Relaxed crystal structures

Zr3C2O2 (R-3m), relaxed in r2SCAN:
{"group": "R-3m", "cell": {"a": 3.386, "c": 26.174}, "sites": [["Zr", "3a", 0, 0, 0], ["Zr", "6c", 0, 0, 0.2282], ["C", "6c", 0, 0, 0.385], ["O", "6c", 0, 0, 0.1364]]}

Zr8C7O2 (P-3m1), relaxed in r2SCAN:
{"group": "P-3m1", "cell": {"a": 3.349, "c": 22.408}, "sites": [["C", "1a", 0, 0, 0], ["Zr", "2d", "1/3", "2/3", 0.0605], ["C", "2d", "2/3", "1/3", 0.1212], ["Zr", "2c", 0, 0, 0.1816], ["C", "2d", "1/3", "2/3", 0.2425], ["Zr", "2d", "2/3", "1/3", 0.303], ["C", "2c", 0, 0, 0.3637], ["Zr", "2d", "1/3", "2/3", 0.4262], ["O", "2d", "2/3", "1/3", 0.4636]]}

Zr11C10O2 (P-3m1), relaxed in r2SCAN:
{"group": "P-3m1", "cell": {"a": 3.344, "c": 30.574}, "sites": [["Zr", "1a", 0, 0, 0], ["C", "2d", "1/3", "2/3", 0.0444], ["Zr", "2d", "2/3", "1/3", 0.0887], ["C", "2c", 0, 0, 0.1332], ["Zr", "2d", "1/3", "2/3", 0.1774], ["C", "2d", "2/3", "1/3", 0.222], ["Zr", "2c", 0, 0, 0.2662], ["C", "2d", "1/3", "2/3", 0.311], ["Zr", "2d", "2/3", "1/3", 0.3553], ["C", "2c", 0, 0, 0.3999], ["Zr", "2d", "1/3", "2/3", 0.4457], ["O", "2d", "2/3", "1/3", 0.4732]]}

Zr11C10O2 (P-3m1), relaxed in PBEsol:
{"group": "P-3m1", "cell": {"a": 3.315, "c": 30.336}, "sites": [["Zr", "1a", 0, 0, 0], ["C", "2d", "1/3", "2/3", 0.0443], ["Zr", "2d", "2/3", "1/3", 0.0886], ["C", "2c", 0, 0, 0.133], ["Zr", "2d", "1/3", "2/3", 0.1772], ["C", "2d", "2/3", "1/3", 0.2217], ["Zr", "2c", 0, 0, 0.2659], ["C", "2d", "1/3", "2/3", 0.3105], ["Zr", "2d", "2/3", "1/3", 0.3548], ["C", "2c", 0, 0, 0.3993], ["Zr", "2d", "1/3", "2/3", 0.4451], ["O", "2d", "2/3", "1/3", 0.4732]]}

Zr6Ta5C10O2 (P-3m1), relaxed in r2SCAN:
{"group": "P-3m1", "cell": {"a": 3.24, "c": 30.604}, "sites": [["Ta", "1a", 0, 0, 0], ["C", "2d", "1/3", "2/3", 0.0407], ["Zr", "2d", "2/3", "1/3", 0.0865], ["C", "2c", 0, 0, 0.1323], ["Ta", "2d", "1/3", "2/3", 0.1731], ["C", "2d", "2/3", "1/3", 0.2136], ["Zr", "2c", 0, 0, 0.2598], ["C", "2d", "1/3", "2/3", 0.3054], ["Ta", "2d", "2/3", "1/3", 0.3453], ["C", "2c", 0, 0, 0.3876], ["Zr", "2d", "1/3", "2/3", 0.4334], ["O", "2d", "2/3", "1/3", 0.4641]]}

Zr9Ta2C10O2 (P-3m1), relaxed in r2SCAN:
{"group": "P-3m1", "cell": {"a": 3.302, "c": 30.445}, "sites": [["Zr", "1a", 0, 0, 0], ["C", "2d", "1/3", "2/3", 0.0449], ["Zr", "2d", "2/3", "1/3", 0.0896], ["C", "2c", 0, 0, 0.1348], ["Zr", "2d", "1/3", "2/3", 0.1793], ["C", "2d", "2/3", "1/3", 0.2247], ["Zr", "2c", 0, 0, 0.2687], ["C", "2d", "1/3", "2/3", 0.3152], ["Ta", "2d", "2/3", "1/3", 0.3549], ["C", "2c", 0, 0, 0.3971], ["Zr", "2d", "1/3", "2/3", 0.4429], ["O", "2d", "2/3", "1/3", 0.4718]]}

Zr14C10O2N3 (P-3m1), relaxed in r2SCAN:
{"group": "P-3m1", "cell": {"a": 3.323, "c": 38.61}, "sites": [["N", "1a", 0, 0, 0], ["Zr", "2d", "1/3", "2/3", 0.035], ["C", "2d", "2/3", "1/3", 0.0692], ["Zr", "2c", 0, 0, 0.1034], ["N", "2d", "1/3", "2/3", 0.1385], ["Zr", "2d", "2/3", "1/3", 0.1739], ["C", "2c", 0, 0, 0.2069], ["Zr", "2d", "1/3", "2/3", 0.2438], ["C", "2d", "2/3", "1/3", 0.2781], ["Zr", "2c", 0, 0, 0.3139], ["C", "2d", "1/3", "2/3", 0.349], ["Zr", "2d", "2/3", "1/3", 0.3843], ["C", "2c", 0, 0, 0.4196], ["Zr", "2d", "1/3", "2/3", 0.456], ["O", "2d", "2/3", "1/3", 0.4781]]}

Zr14Nb3C16O2 (P-3m1), relaxed in r2SCAN:
{"group": "P-3m1", "cell": {"a": 3.305, "c": 46.674}, "sites": [["Nb", "1a", 0, 0, 0], ["C", "2d", "1/3", "2/3", 0.0269], ["Zr", "2d", "2/3", "1/3", 0.0564], ["C", "2c", 0, 0, 0.0856], ["Zr", "2d", "1/3", "2/3", 0.1146], ["C", "2d", "2/3", "1/3", 0.1443], ["Nb", "2c", 0, 0, 0.1711], ["C", "2d", "1/3", "2/3", 0.198], ["Zr", "2d", "2/3", "1/3", 0.2278], ["C", "2c", 0, 0, 0.2566], ["Zr", "2d", "1/3", "2/3", 0.2862], ["C", "2d", "2/3", "1/3", 0.3152], ["Zr", "2c", 0, 0, 0.3446], ["C", "2d", "1/3", "2/3", 0.3739], ["Zr", "2d", "2/3", "1/3", 0.4032], ["C", "2c", 0, 0, 0.4325], ["Zr", "2d", "1/3", "2/3", 0.4626], ["O", "2d", "2/3", "1/3", 0.4812]]}

Zr10Ta7C16O2 (P-3m1), relaxed in r2SCAN:
{"group": "P-3m1", "cell": {"a": 3.249, "c": 46.564}, "sites": [["Ta", "1a", 0, 0, 0], ["C", "2d", "1/3", "2/3", 0.0268], ["Zr", "2d", "2/3", "1/3", 0.0567], ["C", "2c", 0, 0, 0.0868], ["Ta", "2d", "1/3", "2/3", 0.1135], ["C", "2d", "2/3", "1/3", 0.1402], ["Zr", "2c", 0, 0, 0.1703], ["C", "2d", "1/3", "2/3", 0.2003], ["Ta", "2d", "2/3", "1/3", 0.227], ["C", "2c", 0, 0, 0.2538], ["Zr", "2d", "1/3", "2/3", 0.2838], ["C", "2d", "2/3", "1/3", 0.3137], ["Ta", "2c", 0, 0, 0.3405], ["C", "2d", "1/3", "2/3", 0.3674], ["Zr", "2d", "2/3", "1/3", 0.3974], ["C", "2c", 0, 0, 0.4269], ["Zr", "2d", "1/3", "2/3", 0.4572], ["O", "2d", "2/3", "1/3", 0.477]]}

ScZr2C2O2 (R-3m), relaxed in r2SCAN:
{"group": "R-3m", "cell": {"a": 3.395, "c": 25.954}, "sites": [["Sc", "3a", 0, 0, 0], ["Zr", "6c", 0, 0, 0.2283], ["C", "6c", 0, 0, 0.3851], ["O", "6c", 0, 0, 0.1362]]}

Zr12Ta5C16O2 (P-3m1), relaxed in r2SCAN:
{"group": "P-3m1", "cell": {"a": 3.274, "c": 46.62}, "sites": [["Ta", "1a", 0, 0, 0], ["C", "2d", "1/3", "2/3", 0.0265], ["Zr", "2d", "2/3", "1/3", 0.0566], ["C", "2c", 0, 0, 0.0863], ["Ta", "2d", "1/3", "2/3", 0.1128], ["C", "2d", "2/3", "1/3", 0.1395], ["Zr", "2c", 0, 0, 0.1692], ["C", "2d", "1/3", "2/3", 0.1992], ["Ta", "2d", "2/3", "1/3", 0.2258], ["C", "2c", 0, 0, 0.2523], ["Zr", "2d", "1/3", "2/3", 0.2827], ["C", "2d", "2/3", "1/3", 0.3116], ["Zr", "2c", 0, 0, 0.3413], ["C", "2d", "1/3", "2/3", 0.3706], ["Zr", "2d", "2/3", "1/3", 0.4001], ["C", "2c", 0, 0, 0.4296], ["Zr", "2d", "1/3", "2/3", 0.4598], ["O", "2d", "2/3", "1/3", 0.479]]}

Zr13Nb6C18O2 (R-3m), relaxed in r2SCAN:
{"group": "R-3m", "cell": {"a": 3.278, "c": 155.661}, "sites": [["Zr", "3a", 0, 0, 0], ["C", "6c", 0, 0, 0.6755], ["Nb", "6c", 0, 0, 0.3503], ["C", "6c", 0, 0, 0.025], ["Zr", "6c", 0, 0, 0.7005], ["C", "6c", 0, 0, 0.3761], ["Nb", "6c", 0, 0, 0.0508], ["C", "6c", 0, 0, 0.7256], ["Zr", "6c", 0, 0, 0.4011], ["C", "6c", 0, 0, 0.0766], ["Nb", "6c", 0, 0, 0.7514], ["C", "6c", 0, 0, 0.4261], ["Zr", "6c", 0, 0, 0.1018], ["C", "6c", 0, 0, 0.7771], ["Zr", "6c", 0, 0, 0.4527], ["C", "6c", 0, 0, 0.1281], ["Zr", "6c", 0, 0, 0.8036], ["C", "6c", 0, 0, 0.4791], ["Zr", "6c", 0, 0, 0.1548], ["O", "6c", 0, 0, 0.8272]]}
